Relaxed crystal structures

GeSb3Se6 (R3), relaxed in rev-vdW-DF2:
{"group": "R3", "cell": {"a": 6.942, "c": 21.013}, "sites": [["Ge", "3a", 0, 0, 0], ["Sb", "3a", 0, 0, 0.1805], ["Sb", "3a", 0, 0, 0.5062], ["Sb", "3a", 0, 0, 0.6826], ["Se", "9b", 0.0025, 0.3616, 0.2757], ["Se", "9b", 0.0123, 0.6365, 0.7704]]}

GeSb3Te6 (R3), relaxed in rev-vdW-DF2:
{"group": "R3", "cell": {"a": 7.414, "c": 21.416}, "sites": [["Ge", "3a", 0, 0, 0], ["Sb", "3a", 0, 0, 0.178], ["Sb", "3a", 0, 0, 0.5244], ["Sb", "3a", 0, 0, 0.7016], ["Te", "9b", 0.0183, 0.3364, 0.2742], ["Te", "9b", 0.0001, 0.6241, 0.7587]]}

Sb3SiSe6 (R3), relaxed in rev-vdW-DF2:
{"group": "R3", "cell": {"a": 6.948, "c": 20.512}, "sites": [["Si", "3a", 0, 0, 0], ["Sb", "3a", 0, 0, 0.1829], ["Sb", "3a", 0, 0, 0.506], ["Sb", "3a", 0, 0, 0.6896], ["Se", "9b", -0.0094, 0.3735, 0.278], ["Se", "9b", 0.0161, 0.6206, 0.7661]]}

GeAs3Se6 (R3), relaxed in rev-vdW-DF2:
{"group": "R3", "cell": {"a": 6.504, "c": 22.014}, "sites": [["Ge", "3a", 0, 0, 0], ["As", "3a", 0, 0, 0.1706], ["As", "3a", 0, 0, 0.5021], ["As", "3a", 0, 0, 0.6668], ["Se", "9b", 0.0074, 0.3455, 0.278], ["Se", "9b", 0.0062, 0.6471, 0.7773]]}

Bi3GeSe6 (R3), relaxed in rev-vdW-DF2:
{"group": "R3", "cell": {"a": 7.23, "c": 19.46}, "sites": [["Ge", "3a", 0, 0, 0], ["Bi", "3a", 0, 0, 0.1997], ["Bi", "3a", 0, 0, 0.4978], ["Bi", "3a", 0, 0, 0.6957], ["Se", "9b", 0.0032, 0.371, 0.2645], ["Se", "9b", 0.036, 0.6483, 0.7584]]}

Sb3SiSe6 (R3), relaxed in r2SCAN:
{"group": "R3", "cell": {"a": 6.819, "c": 24.252}, "sites": [["Si", "3a", 0, 0, 0], ["Sb", "3a", 0, 0, 0.1776], ["Sb", "3a", 0, 0, 0.5104], ["Sb", "3a", 0, 0, 0.6855], ["Se", "9b", -0.0105, 0.3628, 0.294], ["Se", "9b", 0.0024, 0.633, 0.7852]]}

GeAs3S6 (R3), relaxed in rev-vdW-DF2:
{"group": "R3", "cell": {"a": 6.21, "c": 21.542}, "sites": [["Ge", "3a", 0, 0, 0], ["As", "3a", 0, 0, 0.1718], ["As", "3a", 0, 0, 0.5022], ["As", "3a", 0, 0, 0.6683], ["S", "9b", 0.0079, 0.3591, 0.2806], ["S", "9b", 0.006, 0.6312, 0.7797]]}
